Relaxed structures: amorphous Zr50Bi40Nb10 oxide

A learned potential made each cell by melting and quenching, and DFT then relaxed it at 0 K.

A cell of the glass, with its volume free (Bi14Nb4O65Zr17), relaxed in r2SCAN+rVV10:
100
Lattice="11.1824 0 0 0 11.1824 0 0 0 11.1824" pbc="T T T"
O 10.169 6.176 0.236
O 9.878 8.672 0.413
O 7.768 5.662 0.455
O 6.99 0.848 0.6
O 5.634 3.578 0.62
O 2.371 0.467 0.703
O 7.151 8.471 0.732
Zr 0.5 7.394 0.826
O 10.234 0.957 1.015
Zr 0.963 1.928 1.353
O 1.192 9.324 1.361
O 4.748 9.614 1.363
O 0.185 3.866 1.509
O 5.347 6.095 1.466
Bi 4.33 0.66 1.561
O 7.99 3.095 1.902
Bi 10.578 10.368 2.298
Nb 7.476 1.232 2.448
Bi 9.367 4.615 2.392
O 2.496 2.695 2.485
Zr 5.964 4.18 2.57
Bi 5.625 8.004 2.593
Bi 2.414 4.917 2.672
O 0.545 6.821 2.731
O 3.582 7.476 2.854
O 0.771 0.644 3.07
O 6.011 2.172 3.214
O 6.671 10.829 3.222
O 3.599 0.193 3.51
O 7.27 5.345 3.528
O 8.99 0.95 3.587
Bi 2.549 9.197 3.602
O 4.344 4.566 3.676
O 9.136 3.698 4.361
O 1.328 4.956 4.527
O 10.789 8.801 4.529
Bi 2.099 1.477 4.558
Zr 0.402 6.897 4.778
O 4.337 9.257 4.99
Bi 8.665 9.285 5.098
Bi 5.498 0.03 5.163
O 2.179 7.752 5.255
Zr 9.203 1.93 5.433
Bi 4.633 6.267 5.385
Zr 7.904 5.167 5.537
O 9.669 6.324 5.506
O 6.857 7.091 5.587
O 0.033 1.633 5.655
O 1.84 10.774 5.805
O 5.956 4.626 6.098
O 7.406 1.28 6.205
O 9.459 10.969 6.347
O 6.808 9.863 6.35
O 8.811 3.548 6.778
Bi 1.255 4.218 6.848
O 3.244 5.067 6.797
O 0.653 6.347 6.915
Bi 3.135 9.086 6.859
Zr 0.225 0.011 7.022
O 8.747 8.418 6.997
O 4.419 10.816 7.208
O 3.187 2.136 7.382
O 4.805 7.506 7.361
Zr 9.955 6.825 7.552
Zr 6.795 7.821 7.592
O 8.016 5.913 7.666
Bi 4.697 3.825 7.808
Zr 7.577 0.022 7.863
O 11.113 9.207 7.874
O 10.93 1.457 8.268
Nb 3.838 0.813 8.601
O 5.924 1.022 8.59
Zr 8.597 4 8.688
O 10.264 5.214 8.82
O 2.233 10.892 8.769
O 6.621 9.567 8.894
O 1.608 4.502 8.977
O 8.185 1.851 9.108
Bi 2.567 6.533 9.166
O 9.206 7.744 9.342
O 9.121 10.682 9.308
O 6.719 4.047 9.475
O 4.282 5.316 9.509
Nb 10.466 9.352 9.65
O 6.598 7.151 9.81
O 4.33 2.222 9.902
Zr 10.096 1.367 10.078
O 0.986 8.321 10.109
Zr 6.35 2.147 10.298
O 3.7 8.256 10.337
O 4.317 10.76 10.281
O 9.58 3.382 10.42
O 0.269 10.778 10.373
Zr 0.204 4.432 10.509
O 0.746 2.421 10.59
Zr 5.517 9.095 10.555
Zr 2.296 9.984 10.671
Zr 5.788 5.424 10.812
Nb 8.404 7.298 11.05
O 1.676 5.947 11.153

A cell of the glass, with its volume free (Bi15Nb3O66Zr18), relaxed in r2SCAN+rVV10:
102
Lattice="11.3279 0 0 0 11.3279 0 0 0 11.3279" pbc="T T T"
O 7.729 3.704 0.03
O 8.117 0.818 0.233
O 11.023 0.579 0.268
O 11.062 3.398 0.25
O 10.483 6.18 0.438
Bi 4.956 7.189 0.53
Nb 1.111 1.916 0.616
O 2.135 7.94 0.621
O 2.971 2.681 0.726
O 6.901 6.05 0.726
O 5.639 2.445 0.929
O 9.13 9.492 0.898
Zr 7.121 10.495 1
Zr 4.121 0.95 1.145
Bi 0.069 9.905 1.219
Bi 8.61 7.387 1.342
O 2.06 0.346 1.374
O 6.447 8.555 1.52
Zr 11.214 4.827 1.862
O 1.941 5.247 1.873
Bi 6.611 4.096 2.001
O 5.308 10.853 2.261
O 1.02 2.901 2.358
O 4.458 4.705 2.375
Bi 9.35 1.657 2.554
Zr 1.98 7.299 2.55
Nb 3.004 3.562 2.718
O 7.947 11.263 2.814
O 4.031 7.679 2.937
O 10.683 10.904 2.935
O 3.949 1.896 3.005
O 9.743 4.073 3.003
O 0 6.621 2.956
O 1.261 9.115 3.083
Zr 5.422 9.092 3.432
O 7.517 2.583 3.503
O 7.46 8.985 3.888
O 7.542 5.884 4.089
Bi 1.451 10.957 4.245
Bi 6.027 0.966 4.318
Zr 9.162 10.379 4.38
O 2.875 4.016 4.502
O 9.665 1.125 4.629
O 2.048 6.762 4.667
O 9.749 8.359 4.72
O 4.653 10.413 4.809
Bi 8.759 4.142 4.949
Bi 4.148 6.137 4.938
Zr 11.319 7.047 5.09
O 5.461 7.985 5.218
O 0.871 2.063 5.331
Bi 7.699 7.506 5.381
O 10.544 5.332 5.532
O 11.12 10.555 5.639
O 7.532 11.107 5.571
O 2.226 9.613 5.775
O 6.083 2.042 6.34
Bi 1.583 3.73 6.395
Zr 10.774 1.242 6.515
Zr 4.163 9.403 6.569
O 9.064 2.457 6.737
O 5.138 4.905 6.824
O 3.874 7.214 6.946
O 0.018 7.761 6.995
Zr 7.781 1.039 7.167
O 3.07 2.346 7.179
Zr 0.859 9.52 7.414
O 9.417 11.197 7.618
O 4.156 11.184 7.68
O 0.95 0.251 7.845
O 0.12 2.816 7.784
Zr 4.981 2.988 7.763
O 5.845 9.267 7.899
O 2.728 9.126 8.126
Nb 4.668 6.13 8.278
O 6.621 6.598 8.355
O 3.574 4.479 8.585
Zr 2.624 1.006 8.708
Bi 7.716 8.493 8.664
O 6.84 0.66 8.905
O 6.583 3.572 9.002
O 9.33 4.965 9.219
Zr 5.222 10.631 9.409
O 4.537 1.86 9.453
O 9.195 2 9.511
Zr 10.619 3.407 9.5
O 0.735 5.051 9.47
O 3.074 6.844 9.519
O 0.559 9.128 9.544
Bi 10.659 6.727 9.651
Bi 9.461 11.293 10.015
O 1.431 2.163 10.053
Zr 7.364 5.265 10.082
Zr 2.531 8.832 10.119
O 5.249 5.669 10.201
O 7.196 9.79 10.246
O 3.148 10.924 10.198
Bi 2.635 4.918 10.444
O 8.399 7.208 10.393
O 4.665 8.839 10.447
Zr 6.72 2.07 10.508
O 5.632 0.214 11.23

A cell of the glass, with its volume free (Bi14Nb4O67Zr18), relaxed in r2SCAN+rVV10:
103
Lattice="11.3657 0 0 0 11.3657 0 0 0 11.3657" pbc="T T T"
O 4.309 10.66 0.026
O 10.482 7.735 0.112
Bi 8.353 7.94 0.052
O 0.33 5.381 0.435
O 7.992 1.188 0.625
O 3.165 5.994 0.637
O 8.336 10.035 0.738
Zr 6.409 11.037 0.699
O 1.411 9.947 1.025
O 3.638 1.896 1.203
Zr 3.479 4.035 1.163
O 10.488 0.028 1.347
Bi 10.932 3.803 1.731
Bi 3.479 9.017 1.694
O 5.722 9.422 1.856
Bi 1.438 0.656 2.005
Bi 0.173 7.193 2.018
O 1.722 3.687 2.164
O 6.079 0.9 2.278
Bi 7.613 2.342 2.632
O 4.967 4.204 2.551
O 10.071 5.613 2.593
O 9.935 8.316 2.902
Zr 9.663 10.247 2.993
O 3.105 10.79 2.965
O 8.922 0.952 3.522
O 4.112 8.048 3.584
O 0.232 11.013 3.62
O 7.748 9.824 3.703
O 1.739 6.002 3.76
O 6.835 6.694 3.793
Zr 6.088 8.642 3.795
Bi 4.503 1.2 3.875
O 11.017 3.248 3.896
O 1.546 8.662 3.939
O 2.017 1.439 4.088
O 7.65 4.233 4.343
Zr 5.542 4.926 4.278
Bi 1.739 3.659 4.46
Bi 8.87 6.031 4.494
O 6.739 1.838 4.71
O 5.541 10.67 4.696
Nb 2.591 7.268 4.782
Zr 1.968 10.525 4.822
O 4.355 3.297 4.999
Bi 10.691 1.152 5.159
O 9.59 10.585 5.173
Zr 7.624 11.326 5.205
O 4.232 6.13 5.28
O 5.836 8.431 5.827
O 3 9.078 6.006
O 3.495 0.27 6.088
Zr 7.638 3.13 6.297
O 0.877 11.321 6.323
O 8.72 1.441 6.425
O 6.081 4.569 6.398
O 9.196 4.546 6.508
O 1.705 6.913 6.463
Zr 4.808 10.039 6.575
O 2.392 3.656 6.802
O 7.859 6.827 6.804
O 6.805 10.741 7.034
Zr 4.426 3.364 7.067
Bi 5.679 6.663 7.17
O 6.122 2.139 7.478
Zr 2.238 0.52 7.839
O 10.27 6.73 8.036
Nb 8.705 5.688 8.055
Zr 2.191 7.993 8.054
O 4.265 8.377 8.164
O 0.967 1.999 8.288
Bi 10.02 9.055 8.256
O 1.727 9.953 8.28
O 3.563 2.091 8.542
O 8.143 3.635 8.493
O 4.103 4.849 8.463
O 4.52 10.904 8.519
Zr 6.622 0.558 8.726
Bi 10.238 2.446 8.657
Zr 2.003 3.894 8.759
O 11.352 4.327 9.038
O 6.883 5.796 9.053
O 2.019 6.098 9.29
O 0.43 8.164 9.29
O 8.49 0.619 9.365
O 8.463 8.364 9.393
Nb 4.694 9.368 9.901
Zr 11.217 6.195 10.036
O 10.57 10.441 9.996
O 2.118 0.311 10.099
O 9.18 5.588 10.122
O 6.452 10.136 10.082
Zr 4.036 6.099 10.274
O 2.855 8.611 10.303
Bi 7.24 4.235 10.44
Zr 1.165 9.893 10.417
O 5.774 1.334 10.468
O 5.324 7.702 10.546
Zr 3.74 1.45 10.617
O 2.743 3.381 10.63
O 10.435 1.984 10.768
Nb 9.504 0.386 11.144
O 5.144 4.577 11.05

A cell of the glass, with its volume free (Bi13Nb3O63Zr18), relaxed in r2SCAN+rVV10:
97
Lattice="11.1537 0 0 0 11.1537 0 0 0 11.1537" pbc="T T T"
O 0.77 6.701 0.121
O 6.506 6.681 0.226
O 1.721 9.116 0.216
Zr 2.365 2.623 0.347
O 6.175 10.681 0.332
Bi 3.909 10.415 0.453
O 9.372 4.565 0.581
O 10.17 9.945 0.861
O 3.029 6.247 0.978
O 0.895 1.442 1.097
Zr 10.466 2.865 1.107
Zr 8.09 10.139 1.065
O 6.445 2.546 1.338
Nb 4.835 6.597 1.296
Zr 0.212 8.313 1.353
O 3.803 1.417 1.465
O 5.312 4.782 1.569
Bi 8.334 6.414 1.617
O 7.632 8.495 1.921
O 2.919 3.739 1.978
Nb 4.763 2.907 2.17
O 3.705 9.912 2.494
O 0.239 4.111 2.559
O 9.82 1.67 2.691
Zr 1.868 5.485 2.735
O 10.114 7.282 2.72
O 7.468 11.148 2.713
O 1.644 7.649 2.8
O 5.061 7.351 2.93
O 0.226 9.727 3.295
Bi 7.766 1.888 3.394
O 3.5 5.422 3.792
Zr 2.405 9.315 3.784
O 5.195 2.522 3.889
Bi 6.423 9.163 3.897
Zr 10.818 0.468 4.231
O 8.575 9.134 4.532
O 0.878 5.655 4.593
Zr 10.327 8.222 4.55
Bi 10.526 4.175 4.658
O 1.873 11.127 4.705
O 0.415 2.219 4.88
O 8.848 0.873 5.016
Zr 4.478 6.591 5.022
O 6.546 7.239 4.996
O 3.796 8.586 5.069
Bi 2.687 1.925 5.32
O 9.814 6.564 5.653
O 10.502 10.327 5.84
O 0.842 8.211 5.922
O 6.414 10.169 5.912
O 5.163 4.999 6.128
Bi 6.112 3.062 6.282
Zr 8.342 10.45 6.314
O 2.834 6.29 6.353
O 4.58 1.558 6.599
Bi 7.83 6.566 6.629
O 0.157 4.368 6.694
Zr 0.827 6.298 6.826
O 2.025 1.264 7.221
O 8.585 8.549 7.224
O 8.187 3.077 7.265
Bi 4.444 9.404 7.251
Bi 1.012 10.02 7.283
O 2.875 3.623 7.538
O 5.089 7.272 7.467
Zr 3.851 5.348 7.855
O 8.033 0.326 8.025
O 10.479 1.284 8.189
Bi 0.813 2.946 8.242
O 5.373 3.592 8.3
Zr 3.843 1.988 8.535
O 10.489 6.635 8.565
Nb 8.883 2.202 8.713
O 1.869 5.954 8.731
O 2.757 8.681 8.687
O 6.015 9.292 8.741
O 10.782 9.515 8.854
O 7.641 6.808 8.954
O 4.739 0.303 9.101
O 9.78 3.801 9.228
Zr 9.247 8.219 9.173
Zr 5.851 7.463 9.531
Zr 6.655 11.078 9.537
O 4.349 6.048 9.731
O 2.196 1.538 9.768
O 7.186 1.971 9.774
Zr 2.503 7.374 10.249
O 8.182 9.692 10.186
Zr 10.608 5.448 10.282
O 4.209 3.035 10.492
Bi 6.216 3.786 10.508
Bi 0.108 0.06 10.552
O 9.63 1.502 10.842
O 0.758 3.86 10.978
O 9.484 7.214 11.111
O 4.429 8.203 11.097

A cell of the glass, with its volume free (Bi14Nb4O65Zr17), relaxed in r2SCAN+rVV10:
100
Lattice="11.4495 0 0 0 11.4495 0 0 0 11.4495" pbc="T T T"
Zr 11.418 7.282 0.232
Bi 3.424 8.987 0.245
Zr 5.862 6.35 0.251
O 3.883 6.853 0.288
O 7.541 2.383 0.436
O 5.346 4.204 0.507
O 6.211 8.355 0.776
Bi 8.67 9.378 0.761
O 1.49 8.709 0.966
O 10.006 2.715 1.288
O 2.544 2.912 1.413
Zr 4.427 2.606 1.49
O 0.57 5.863 1.506
O 9.463 11.292 1.563
O 10.499 8.356 1.788
Bi 0.557 1.778 1.902
Bi 8.279 3.606 2.155
O 4.097 9.628 2.195
O 6.176 6.199 2.265
O 1.663 11.074 2.514
O 4.614 0.999 2.827
Zr 0.65 9.306 2.751
O 7.797 9.657 2.787
Bi 5.919 8.552 2.903
O 5.276 3.557 3.136
O 7.878 1.765 3.25
O 0.395 3.434 3.449
Bi 1.343 5.386 3.366
Zr 8.773 11.364 3.555
Zr 3.345 11.047 3.678
O 10.609 1.089 3.851
O 1.796 8.293 3.95
O 10.563 10.005 3.995
Zr 5.552 5.351 4.067
O 3.899 6.419 4.19
O 9.08 4.197 4.285
Bi 9.177 7.186 4.333
Bi 5.882 1.822 4.557
O 11.281 6.242 4.64
O 7.272 6.169 4.743
O 6.878 11.156 4.704
Zr 10.48 2.866 4.894
O 4.073 9.653 4.97
O 1.709 11.063 5.134
O 4.003 0.812 5.419
Zr 3.18 7.849 5.464
O 8.185 8.794 5.453
Nb 11.333 11.07 5.476
O 6.118 4.043 5.611
O 9.159 11.408 5.788
O 0.242 3.956 6.118
Zr 7.94 4.7 6.177
O 9.341 6.318 6.295
Nb 7.558 10.284 6.288
O 11.167 1.343 6.372
O 8.87 2.871 6.47
O 1.711 6.867 6.56
O 4.879 7.087 6.581
Zr 11.329 5.857 6.751
O 11.203 9.774 6.751
Zr 3.858 10.889 6.885
O 5.798 10.018 7.021
O 2.934 9.128 7.275
Bi 1.764 2.905 7.397
O 7.638 0.36 7.842
Zr 9.41 1.381 7.752
O 7.008 5.493 7.885
O 2.389 0.542 8.125
O 11.129 7.427 8.149
O 8.292 9.32 8.105
O 9.868 4.827 8.29
Nb 5.394 6.554 8.286
Zr 1.71 7.921 8.401
O 1.168 4.776 8.5
O 4.881 0.347 8.567
Zr 10.273 9.278 8.604
O 0.251 2.135 8.656
O 3.426 6.769 8.773
O 10.289 11.302 8.874
O 0.903 9.661 9.249
Bi 6.683 10.344 9.248
O 3.145 2.919 9.294
Bi 8.769 6.426 9.307
Zr 0.787 0.228 9.527
O 6.14 7.722 9.505
O 9.13 2.352 9.567
O 5.025 5.181 9.668
Nb 3.711 1.22 9.76
Bi 10.971 3.908 9.905
Bi 6.527 3.453 10.272
Bi 2.845 5.343 10.309
O 1.468 7.124 10.301
O 10.087 8.56 10.488
O 2.501 0.213 10.766
O 7.527 5.355 10.821
O 10.219 5.865 10.817
O 8.098 11.079 10.752
O 11.292 1.024 11.161
O 4.929 1.616 11.151
Zr 9.215 1.221 11.365

A cell of the glass, with its volume free (Bi15Nb3O66Zr18), relaxed in r2SCAN+rVV10:
102
Lattice="11.4722 0 0 0 11.4722 0 0 0 11.4722" pbc="T T T"
O 5.78 7.864 0.345
Zr 1.402 8.557 0.295
O 5.804 10.809 0.473
O 3.052 6.871 0.602
O 2.019 1.209 0.826
Bi 3.684 2.59 0.787
Zr 10.209 6.818 0.995
O 9.094 1.167 1.089
Nb 5.089 6.159 1.344
O 11.436 2.904 1.39
Zr 4.531 9.461 1.453
O 0.562 7.316 1.742
O 6.727 5.525 1.847
Bi 7.909 10.831 1.846
Bi 0.065 0.661 1.983
Zr 9.474 3.084 2.007
O 9.267 8.346 1.958
O 9.561 5.135 2.055
O 2.465 9.055 2.08
O 4.01 4.941 2.463
O 4.662 7.621 2.595
O 3.832 11.014 2.66
O 6.065 9.867 2.937
O 4.448 2.1 3.046
Bi 2.384 6.958 2.952
O 7.043 0.9 3.073
O 0.315 9.823 3.438
O 1.439 0.915 3.612
O 10.448 1.987 3.622
O 9.163 10.758 3.604
O 8.205 3.425 3.663
Bi 8.303 5.715 3.762
Zr 10.002 8.938 3.755
Zr 5.23 0.329 3.94
Zr 2.201 10.422 3.883
O 10.271 6.715 4.027
Bi 4.498 3.775 4.223
O 3.241 8.692 4.515
O 2.441 3.62 4.617
Bi 5.87 8.461 4.574
O 8.046 8.255 4.695
Bi 8.369 1.519 4.755
Zr 0.763 2.509 4.806
O 1.397 6.758 5.129
O 3.51 0.109 5.183
O 11.357 4.282 5.394
O 6.058 1.812 5.46
O 5.929 10.437 5.473
Zr 11.081 6.157 5.806
O 10.382 8.623 5.842
O 8.86 6.033 6.13
O 1.561 10.074 6.104
Zr 2.57 8.043 6.25
O 1.104 1.508 6.454
O 9.024 3.015 6.51
O 3.825 6.351 6.47
Zr 8.482 8.095 6.771
Zr 2.745 0.376 6.975
O 3.549 2.435 7.032
O 6.716 4.765 7.017
O 6.416 8.005 7.068
Bi 2.553 4.43 7.159
O 8.193 9.992 7.232
O 3.93 9.167 7.318
Nb 8.682 4.484 7.435
Bi 11.281 9.671 7.439
Bi 5.648 2.31 7.513
O 0.851 7.75 7.52
Zr 6.212 10.253 7.496
Zr 5.46 6.181 7.8
O 4.713 0.313 7.878
O 10.419 5.317 7.966
O 9.822 7.935 8.371
O 4.195 4.663 8.572
O 7.028 0.359 8.76
O 2.285 10.706 8.812
O 1.516 5.292 9.004
O 8.189 3.641 9.082
O 7.024 6.43 9.199
Zr 11.37 6.792 9.28
O 4.367 7.134 9.304
Zr 3.602 8.992 9.302
O 5.55 9.694 9.438
O 0.768 1.308 9.732
O 1.911 7.729 9.927
Zr 5.552 0.278 10.21
Bi 8.616 1.68 10.309
Zr 3.087 5.782 10.278
O 3.742 1.192 10.419
Bi 7.384 8.16 10.434
Nb 1.915 0.21 10.548
Bi 0.289 3.537 10.772
O 6.609 1.906 10.89
Bi 7.34 4.757 10.864
O 10.994 8.075 10.913
O 11.176 5.581 10.981
O 4.858 5.102 11.239
O 3.285 9.821 11.176
O 2.327 4.017 11.299
O 8.517 6.551 11.277
O 9.071 3.491 11.471
O 0.735 10.493 11.459
